Relaxed surfaces of BaNiO3 (P63/mmc)

Miller indices refer to the conventional cell with roughly a = 5.6 Å, c = 4.8 Å. A slab's termination, or an adsorbate's site, needn't be the most stable one. Unless it was free, the lattice is the bulk crystal's, which may come from another functional.

A (30-31) slab (14 Ba, 14 Ni and 42 O atoms), relaxed in r2SCAN with the first 29 atoms held:
70
Lattice="5.6498 0 0 2.8249 15.1493 0 0 0 27.3766" pbc="T T F"
O 2.825 3.61 11.574
O 1.582 6.103 11.666
O 4.068 6.103 11.666
Ba 5.65 3.547 11.759
Ni 2.825 9.727 12.145
Ba 2.825 0.758 12.531
O 4.068 13.351 12.623
O 7.232 13.351 12.623
O 5.65 0.695 12.716
Ni 2.825 11.989 12.917
O 2.825 8.133 13.117
O 4.068 10.626 13.21
O 7.232 10.626 13.21
Ba 5.65 8.07 13.302
Ni 2.825 14.25 13.688
Ba 2.825 5.281 14.074
O 1.243 2.725 14.167
O 4.407 2.725 14.167
O 5.65 5.218 14.259
Ni 5.65 1.362 14.46
O 2.825 12.656 14.661
O 1.243 0 14.753
O 4.407 0 14.753
Ba 5.65 12.593 14.846
Ni 5.65 3.624 15.232
Ba 2.825 9.804 15.618
O 4.407 7.248 15.71
O 6.893 7.248 15.71
O 5.65 9.741 15.803
O 2.825 2.073 8.097
Ba 5.65 2.681 8.221
Ni 2.825 0.535 9.119
O 1.562 4.285 9.522
O 4.088 4.285 9.522
O 2.825 6.789 9.635
Ba 5.65 6.926 9.709
Ni 2.825 2.865 9.806
O 5.65 14.078 9.879
O 1.476 1.523 10.093
O 4.174 1.523 10.093
Ba 2.825 14.37 10.45
Ni 2.825 5.187 10.569
O 4.087 8.824 11.09
O 7.213 8.824 11.09
Ba 5.65 11.501 11.134
O 2.825 11.359 11.172
Ni 2.825 7.475 11.355
Ni 5.65 5.878 16.023
O 5.65 1.996 16.178
O 1.263 4.532 16.275
O 4.387 4.532 16.275
Ba 2.825 2.156 16.462
Ni 5.65 8.156 16.799
O 4.391 11.8 17.22
O 6.909 11.8 17.22
Ba 2.825 14.406 17.181
O 5.65 14.419 17.364
Ni 5.65 10.422 17.547
O 5.65 6.564 17.734
Ba 2.825 6.575 17.771
O 4.39 9.069 17.827
O 6.91 9.069 17.827
Ni 5.65 12.707 18.295
O 2.108 1.464 19.027
O 3.542 1.464 19.027
O 5.65 11.143 19.242
Ni 5.65 14.929 19.151
Ba 2.825 11.27 19.334
O 4.4 13.594 19.323
O 6.899 13.594 19.323
